Relaxed structures: Fm-3m BaF2(110) on I-42d SiO2(100)

4 cells of BaF2(110) on 3 of SiO2(100), with [1-10] along [011]; the film is strained by +2.7% and −2.8% in the plane and +0.3% along its normal. The learned potential PET-MAD placed the film on the substrate, for up to three pairs of terminations. DFT then relaxed up to 6 Å on each side of the interface, with the rest of the substrate held and the rest of the film rigid, and the same atoms of each slab alone.

The interface (36 Ba, 72 F, 96 O and 48 Si atoms), relaxed in r2SCAN+rVV10:
252
Lattice="4.8856 7.2981 0 -9.7713 7.2981 0 0 0 53.76" pbc="T T F"
O -0.798 0.757 7.412
O -5.683 8.055 7.412
O -0.798 8.055 7.412
O 1.068 2.741 8.086
O -3.818 10.039 8.086
O 1.068 10.039 8.086
Si -0.168 1.635 8.47
Si -5.054 8.933 8.47
Si -0.168 8.933 8.47
Si -2.716 3.279 9.049
Si 2.17 3.279 9.049
Si -2.716 10.577 9.049
O -1.26 2.753 9.199
O -6.145 10.051 9.199
O -1.26 10.051 9.199
O 0.542 1.015 9.848
O -4.343 8.313 9.848
O 0.542 8.313 9.848
O -3.023 4.591 9.869
O 1.863 4.591 9.869
O -3.023 11.889 9.869
O -6.028 6.358 10.526
O -1.142 6.358 10.526
O 3.744 6.358 10.526
Si -9.73 7.345 11.034
Si -4.845 7.345 11.034
Si 0.041 7.345 11.034
Si -7.282 5.525 11.079
Si -2.396 5.525 11.079
Si 2.49 5.525 11.079
O -8.48 6.47 11.569
O -3.594 6.47 11.569
O 1.292 6.47 11.569
O -0.528 0.913 12.274
O -1.917 4.554 12.267
O 2.968 4.554 12.267
O -5.414 8.211 12.274
O -0.528 8.211 12.274
O -1.917 11.852 12.267
O -3.664 2.737 12.973
O 1.221 2.737 12.973
O -3.664 10.035 12.973
Si 0 1.825 13.5
Si -2.443 3.649 13.5
Si 2.443 3.649 13.5
Si -4.886 9.123 13.5
Si 0 9.123 13.5
Si -2.443 10.947 13.5
O -1.221 2.737 14.027
O -6.107 10.035 14.027
O -1.221 10.035 14.027
O 0.527 0.912 14.722
O -2.97 4.561 14.722
O 1.916 4.561 14.722
O -4.358 8.21 14.722
O 0.527 8.21 14.722
O -2.97 11.859 14.722
O -6.107 6.386 15.416
O -1.221 6.386 15.416
O 3.664 6.386 15.416
Si 0 0 15.943
Si -7.328 5.474 15.943
Si -2.443 5.474 15.943
Si 2.443 5.474 15.943
Si -4.886 7.298 15.943
Si 0 7.298 15.943
O -8.55 6.386 16.47
O -3.664 6.386 16.47
O 1.221 6.386 16.47
O -0.527 0.912 17.164
O -1.916 4.561 17.164
O 2.97 4.561 17.164
O -5.413 8.21 17.164
O -0.527 8.21 17.164
O -1.916 11.859 17.164
O -3.664 2.737 17.859
O 1.221 2.737 17.859
O -3.664 10.035 17.859
Si 0 1.825 18.386
Si -2.443 3.649 18.386
Si 2.443 3.649 18.386
Si -4.886 9.123 18.386
Si 0 9.123 18.386
Si -2.443 10.947 18.386
O -1.221 2.737 18.913
O -6.107 10.035 18.913
O -1.221 10.035 18.913
O 0.527 0.912 19.607
O -2.97 4.561 19.607
O 1.916 4.561 19.607
O -4.358 8.21 19.607
O 0.527 8.21 19.607
O -2.97 11.859 19.607
O -6.107 6.386 20.302
O -1.221 6.386 20.302
O 3.664 6.386 20.302
Si 0 0 20.829
Si -7.328 5.474 20.829
Si -2.443 5.474 20.829
Si 2.443 5.474 20.829
Si -4.886 7.298 20.829
Si 0 7.298 20.829
O -8.549 6.384 21.38
O -3.667 6.382 21.35
O 1.218 6.381 21.362
O -0.615 0.879 22.011
O 2.975 4.475 21.974
O -5.308 8.283 22.037
O -1.86 11.906 22.043
O -1.971 4.51 22.068
O -0.494 8.271 22.051
O 1.192 2.639 22.669
O -3.833 10.404 22.861
O -3.698 2.765 23.028
Si 0.034 1.681 23.244
Si 2.375 3.603 23.198
Si -4.899 9.241 23.274
Si -2.49 11.154 23.309
Si -2.358 3.616 23.384
Si -0.112 9.164 23.363
O -1.161 2.591 23.834
O -6.227 9.962 23.796
O -1.356 10.141 23.823
O -9.038 7.84 24.21
O 1.835 4.594 24.325
O -4.203 8.397 24.444
O -2.894 12.426 24.401
O -2.652 4.566 24.642
O 0.171 8.19 24.605
O -5.618 13.052 24.73
Si -4.172 13.657 24.861
Si 2.747 5.255 25.528
O -5.782 6.603 25.47
O -0.677 5.932 25.748
O 1.917 6.646 25.843
Si 0.393 7.12 25.783
Si -4.467 7.495 25.75
Si -2.188 5.322 26.012
Si -6.893 5.552 26.005
O -3.126 6.695 26.074
O -8.293 6.41 26.3
O -6.676 11.605 26.686
O -1.549 11.635 26.813
F -4.719 8.45 26.985
F 0.11 7.94 27.148
O -2.344 4.577 27.379
Ba -4.608 3.587 28.621
Ba -2.201 7.024 28.909
Ba -6.937 10.572 28.933
F 0.346 2.278 29.015
F -4.451 6.058 29.017
F -7.04 7.89 28.99
Ba -4.549 14.206 28.98
F 2.753 6.115 29.076
F -4.551 11.629 29.14
F -1.632 9.388 29.266
F 1.562 9.686 30.733
F -0.895 5.986 30.847
Ba -0.801 3.227 31.04
F -5.643 4.306 31.003
Ba -3.232 10.618 31.034
F 1.588 4.258 31.13
Ba 1.624 6.923 31.111
Ba -5.774 7.005 31.052
F -3.263 7.868 31.088
F -5.695 9.662 31.139
F -3.314 13.335 31.127
F 4.036 7.889 31.161
F 0.356 2.376 33.228
F -2.018 4.25 33.194
F 2.797 6.023 33.25
Ba -2.059 6.961 33.244
F 0.411 7.923 33.228
Ba 0.393 10.627 33.18
F -4.501 6.009 33.258
F -6.93 7.917 33.292
F -2.038 9.655 33.258
Ba -6.916 10.601 33.255
F -4.453 11.549 33.263
Ba -4.482 14.242 33.281
F -0.803 0.6 35.429
Ba -0.82 3.31 35.429
F -5.688 4.249 35.429
F 1.64 4.249 35.429
F -0.836 6.02 35.428
Ba -5.706 6.959 35.429
Ba 1.623 6.959 35.429
F -3.245 7.898 35.429
F -5.722 9.669 35.428
F 1.606 9.669 35.428
Ba -3.263 10.608 35.429
F -3.279 13.318 35.428
F 0.385 2.371 37.611
F -2.024 4.249 37.611
F -4.501 6.02 37.611
F 2.828 6.02 37.611
Ba -2.042 6.959 37.611
F -6.91 7.898 37.611
F 0.419 7.898 37.611
F -2.058 9.669 37.611
Ba -6.927 10.608 37.611
Ba 0.401 10.608 37.611
F -4.467 11.547 37.611
Ba -4.485 14.257 37.611
F -0.803 0.6 39.793
Ba -0.82 3.31 39.794
F -5.688 4.249 39.793
F 1.64 4.249 39.793
F -0.836 6.02 39.793
Ba -5.706 6.959 39.794
Ba 1.623 6.959 39.794
F -3.245 7.898 39.793
F -5.722 9.669 39.793
F 1.606 9.669 39.793
Ba -3.263 10.608 39.794
F -3.279 13.318 39.793
F 0.38 2.371 41.995
F -2.013 4.246 41.997
F -4.505 6.02 41.995
F 2.823 6.02 41.995
Ba -2.042 6.958 41.964
F -6.898 7.895 41.997
F 0.43 7.895 41.997
F -2.062 9.669 41.995
Ba -6.927 10.607 41.964
Ba 0.401 10.607 41.964
F -4.456 11.544 41.997
Ba -4.484 14.256 41.964
Ba -0.821 3.307 44.241
F 1.652 4.237 44.167
F -0.844 6.031 44.166
Ba -5.706 6.957 44.241
Ba 1.622 6.957 44.241
F -3.234 7.886 44.167
F 4.095 7.886 44.167
F -5.73 9.68 44.166
F 1.598 9.68 44.166
Ba -3.263 10.606 44.241
F -0.791 11.535 44.167
F -3.287 13.329 44.166
Ba -2.041 6.956 46.227
Ba -6.926 10.605 46.227
Ba 0.402 10.605 46.227
Ba -4.484 14.254 46.227
F 0.461 2.289 46.304
F -2.095 4.328 46.304
F -4.424 5.938 46.304
F 2.904 5.938 46.304
F -6.98 7.977 46.304
F 0.348 7.977 46.304
F -1.982 9.587 46.304
F -4.538 11.627 46.304

The strained slab of Fm-3m BaF2(110) alone (36 Ba and 72 F atoms), relaxed in r2SCAN+rVV10:
108
Lattice="4.8856 7.2981 0 -9.7713 7.2981 0 0 0 30.72" pbc="T T F"
F 0.557 2.379 6.668
Ba -4.388 3.397 6.744
F -2 4.418 6.667
F -4.329 6.028 6.668
F 2.999 6.028 6.668
Ba -9.274 7.046 6.744
Ba -1.945 7.046 6.744
F -6.886 8.067 6.667
F 0.443 8.067 6.667
F -1.886 9.678 6.668
Ba -6.831 10.695 6.744
F -4.443 11.716 6.667
Ba -0.725 3.398 8.73
Ba -5.611 7.047 8.73
Ba 1.718 7.047 8.73
Ba -3.168 10.696 8.73
F -0.696 0.677 8.805
F -3.192 2.472 8.805
F -5.581 4.326 8.805
F 1.747 4.326 8.805
F -8.077 6.121 8.805
F -0.749 6.121 8.805
F -3.138 7.976 8.805
F -5.635 9.77 8.805
F 0.474 2.462 10.976
Ba -4.39 3.398 11.006
F -1.918 4.337 10.976
F -4.411 6.111 10.976
F 2.917 6.111 10.976
Ba -9.275 7.047 11.006
Ba -1.947 7.047 11.006
F -6.804 7.986 10.976
F 0.524 7.986 10.976
F -1.969 9.76 10.976
Ba -6.833 10.696 11.006
F -4.361 11.635 10.976
F -0.707 0.69 13.178
F -3.184 2.461 13.177
Ba -0.725 3.399 13.178
F -5.593 4.339 13.178
F 1.736 4.339 13.178
F -8.069 6.11 13.177
F -0.741 6.11 13.177
Ba -5.61 7.048 13.178
Ba 1.718 7.048 13.178
F -3.15 7.988 13.178
F -5.627 9.759 13.177
Ba -3.168 10.698 13.178
F 0.481 2.461 15.36
Ba -4.389 3.399 15.36
F -1.928 4.339 15.36
F -4.405 6.11 15.36
F 2.923 6.11 15.36
Ba -9.275 7.048 15.36
Ba -1.946 7.048 15.36
F -6.814 7.988 15.36
F 0.514 7.988 15.36
F -1.962 9.759 15.36
Ba -6.832 10.698 15.36
F -4.371 11.637 15.36
F -0.707 0.69 17.542
F -3.184 2.461 17.542
Ba -0.725 3.399 17.542
F -5.593 4.339 17.542
F 1.736 4.339 17.542
F -8.069 6.11 17.542
F -0.741 6.11 17.542
Ba -5.61 7.048 17.542
Ba 1.718 7.048 17.542
F -3.15 7.988 17.542
F -5.627 9.759 17.542
Ba -3.168 10.698 17.542
F 0.476 2.461 19.744
Ba -4.389 3.399 19.712
F -1.917 4.336 19.745
F -4.41 6.11 19.744
F 2.919 6.11 19.744
Ba -9.275 7.048 19.712
Ba -1.946 7.048 19.712
F -6.803 7.985 19.745
F 0.526 7.985 19.745
F -1.967 9.759 19.744
Ba -6.832 10.697 19.712
F -4.36 11.634 19.745
F -0.696 0.678 21.915
F -3.192 2.472 21.914
F -5.581 4.327 21.915
F 1.747 4.327 21.915
F -8.077 6.121 21.914
F -0.749 6.121 21.914
F -3.138 7.976 21.915
F -5.635 9.77 21.914
Ba -0.725 3.397 21.99
Ba -5.611 7.046 21.99
Ba 1.718 7.046 21.99
Ba -3.168 10.695 21.99
Ba -4.388 3.397 23.976
Ba -9.274 7.046 23.976
Ba -1.945 7.046 23.976
Ba -6.831 10.695 23.976
F 0.557 2.379 24.053
F -1.999 4.418 24.053
F -4.329 6.028 24.053
F 2.999 6.028 24.053
F -6.885 8.067 24.053
F 0.444 8.067 24.053
F -1.886 9.677 24.053
F -4.442 11.716 24.053
